Relaxed structures: P-6m2 NbN(10-10) on Pm-3m YMg(100)

9 cells of NbN(10-10) on 5 of YMg(100), with [1-210] along [012]; the film is strained by −1.3% and −3.9% in the plane and +1.5% along its normal. The learned potential PET-MAD placed the film on the substrate, for up to three pairs of terminations. DFT then relaxed up to 6 Å on each side of the interface, with the rest of the substrate held and the rest of the film rigid, and the same atoms of each slab alone.

The interface (20 Mg, 45 N, 45 Nb and 20 Y atoms), relaxed in r2SCAN+rVV10:
130
Lattice="3.8025 7.6049 0 -7.6049 3.8025 0 0 0 40.32" pbc="T T F"
Mg -1.902 1.901 6.892
Mg -5.704 5.703 6.892
Mg -1.902 5.703 6.892
Mg 1.901 5.703 6.892
Mg -1.902 9.506 6.892
Y -3.805 3.802 8.835
Y -0.002 3.802 8.835
Y -3.805 7.605 8.835
Y -0.002 7.605 8.835
Y 3.8 7.605 8.835
Mg -1.9 1.901 10.746
Mg -5.702 5.703 10.746
Mg -1.9 5.703 10.746
Mg 1.903 5.703 10.746
Mg -1.9 9.506 10.746
Y 0 0 12.62
Y -3.803 3.803 12.62
Y 0 3.803 12.62
Y -3.803 7.605 12.62
Y 0 7.605 12.62
Mg -1.901 1.901 14.521
Mg -5.704 5.704 14.521
Mg -1.901 5.704 14.521
Mg 1.901 5.704 14.521
Mg -1.901 9.506 14.521
Y -7.591 3.815 16.377
Y -3.792 3.787 16.371
Y 0 3.803 16.384
Y -3.812 7.62 16.37
Y -0.014 7.592 16.377
Mg -1.949 1.874 18.202
Mg -5.67 5.667 18.201
Mg -1.936 5.739 18.201
Mg 1.951 5.732 18.2
Mg -1.9 9.506 18.285
Y 0.002 3.804 20.092
Y 0.043 0.132 20.239
Y -3.707 3.743 20.235
Y -0.039 7.472 20.237
Y -3.899 7.662 20.23
N -1.184 1.209 22.222
N -3.775 2.536 22.218
N -6.326 3.807 22.208
N -2.572 4.994 22.22
N -4.999 6.399 22.218
N 1.218 6.383 22.222
N -1.244 7.588 22.214
N -3.799 8.857 22.217
N 0.016 3.796 22.277
Nb 0.665 1.893 23.01
Nb -1.881 3.148 23.022
Nb 1.913 4.443 23.023
Nb -0.631 5.699 23.012
Nb -1.885 9.5 22.951
Nb -4.424 4.445 23.085
Nb -3.147 6.949 23.083
Nb 3.167 6.949 23.078
Nb 0.67 8.246 23.078
N -0.611 2.525 24.748
N 0.644 5.066 24.749
N -0.623 8.867 24.741
N -3.146 10.131 24.74
N -3.151 3.792 24.761
N -5.69 5.068 24.757
N -1.882 6.325 24.757
N -4.42 7.602 24.76
N 1.918 7.598 24.77
Nb 0.02 0.63 25.634
Nb -2.518 1.896 25.633
Nb -5.056 3.157 25.627
Nb 1.283 3.166 25.629
Nb -1.25 4.425 25.629
Nb -3.786 5.697 25.64
Nb 2.552 5.695 25.633
Nb 0.014 6.962 25.634
Nb -2.516 8.237 25.626
N -1.25 1.261 27.351
N -3.785 2.529 27.351
N -6.32 3.796 27.351
N 0.017 3.796 27.351
N -2.518 5.063 27.351
N -5.053 6.331 27.351
N 1.285 6.331 27.351
N -1.25 7.598 27.351
N -3.785 8.866 27.351
Nb 0.649 1.894 28.228
Nb -1.885 3.161 28.228
Nb -4.421 4.428 28.228
Nb 1.917 4.428 28.228
Nb -0.618 5.696 28.228
Nb -3.153 6.963 28.228
Nb 3.184 6.963 28.228
Nb 0.649 8.231 28.228
Nb -1.886 9.498 28.228
N -0.62 2.526 29.945
N -3.155 3.794 29.945
N -5.69 5.061 29.945
N 0.648 5.061 29.945
N -1.887 6.329 29.945
N -4.422 7.596 29.945
N 1.915 7.596 29.945
N -0.62 8.864 29.945
N -3.155 10.131 29.945
Nb 0.015 0.625 30.827
Nb -2.52 1.892 30.827
Nb -5.055 3.16 30.827
Nb 1.282 3.16 30.827
Nb -1.253 4.427 30.827
Nb -3.788 5.695 30.827
Nb 2.55 5.695 30.827
Nb 0.015 6.962 30.827
Nb -2.52 8.23 30.827
N -1.254 1.259 32.513
N -3.789 2.526 32.513
N -6.324 3.794 32.513
N 0.014 3.794 32.513
N -2.521 5.061 32.513
N -5.056 6.329 32.513
N 1.281 6.329 32.513
N -1.254 7.596 32.513
N -3.789 8.864 32.513
Nb 0.648 1.894 33.42
Nb -1.887 3.161 33.42
Nb -4.422 4.429 33.42
Nb 1.915 4.429 33.42
Nb -0.62 5.696 33.42
Nb -3.155 6.964 33.42
Nb 3.183 6.964 33.42
Nb 0.648 8.231 33.42
Nb -1.887 9.499 33.42

The strained slab of P-6m2 NbN(10-10) alone (45 N and 45 Nb atoms), relaxed in r2SCAN+rVV10:
90
Lattice="3.8025 7.6049 0 -7.6049 3.8025 0 0 0 25.6" pbc="T T F"
N -1.253 1.261 7.271
N -3.789 2.529 7.272
N -6.324 3.797 7.272
N 0.013 3.796 7.271
N -2.521 5.063 7.272
N -5.056 6.331 7.272
N 1.282 6.331 7.272
N -1.254 7.599 7.272
N -3.789 8.866 7.272
Nb 0.646 1.897 7.908
Nb -1.888 3.165 7.909
Nb -4.423 4.432 7.908
Nb 1.914 4.432 7.908
Nb -0.621 5.699 7.907
Nb -3.156 6.967 7.908
Nb 3.182 6.967 7.908
Nb 0.647 8.235 7.908
Nb -1.888 9.502 7.908
N -0.616 2.53 9.675
N -3.151 3.798 9.674
N -5.686 5.066 9.674
N 0.651 5.065 9.675
N -1.884 6.333 9.674
N -4.419 7.6 9.674
N 1.919 7.6 9.674
N -0.616 8.868 9.674
N -3.151 10.136 9.675
Nb 0.018 0.628 10.542
Nb -2.517 1.895 10.542
Nb -5.052 3.163 10.542
Nb 1.285 3.163 10.542
Nb -1.25 4.43 10.541
Nb -3.785 5.698 10.542
Nb 2.553 5.698 10.542
Nb 0.018 6.965 10.542
Nb -2.517 8.233 10.542
N -1.249 1.265 12.26
N -3.784 2.533 12.26
N -6.319 3.8 12.26
N 0.019 3.8 12.26
N -2.516 5.068 12.26
N -5.051 6.335 12.26
N 1.286 6.335 12.26
N -1.249 7.603 12.26
N -3.784 8.87 12.26
Nb 0.651 1.898 13.138
Nb -1.884 3.165 13.138
Nb -4.419 4.433 13.138
Nb 1.918 4.433 13.138
Nb -0.617 5.7 13.138
Nb -3.151 6.968 13.138
Nb 3.186 6.968 13.138
Nb 0.651 8.235 13.138
Nb -1.884 9.503 13.138
N -0.618 2.53 14.855
N -3.153 3.798 14.855
N -5.688 5.065 14.855
N 0.649 5.065 14.855
N -1.886 6.333 14.855
N -4.421 7.6 14.855
N 1.917 7.6 14.855
N -0.618 8.868 14.855
N -3.153 10.135 14.855
Nb 0.016 0.629 15.737
Nb -2.519 1.897 15.737
Nb -5.054 3.164 15.737
Nb 1.284 3.164 15.737
Nb -1.251 4.432 15.737
Nb -3.786 5.699 15.737
Nb 2.551 5.699 15.737
Nb 0.016 6.966 15.737
Nb -2.519 8.234 15.737
N -1.252 1.263 17.422
N -3.787 2.53 17.422
N -6.322 3.798 17.422
N 0.015 3.798 17.422
N -2.52 5.065 17.422
N -5.055 6.333 17.422
N 1.283 6.333 17.422
N -1.252 7.6 17.422
N -3.787 8.868 17.422
Nb 0.649 1.898 18.329
Nb -1.886 3.166 18.329
Nb -4.421 4.433 18.329
Nb 1.917 4.433 18.329
Nb -0.618 5.7 18.329
Nb -3.153 6.968 18.329
Nb 3.184 6.968 18.329
Nb 0.649 8.235 18.329
Nb -1.886 9.503 18.329
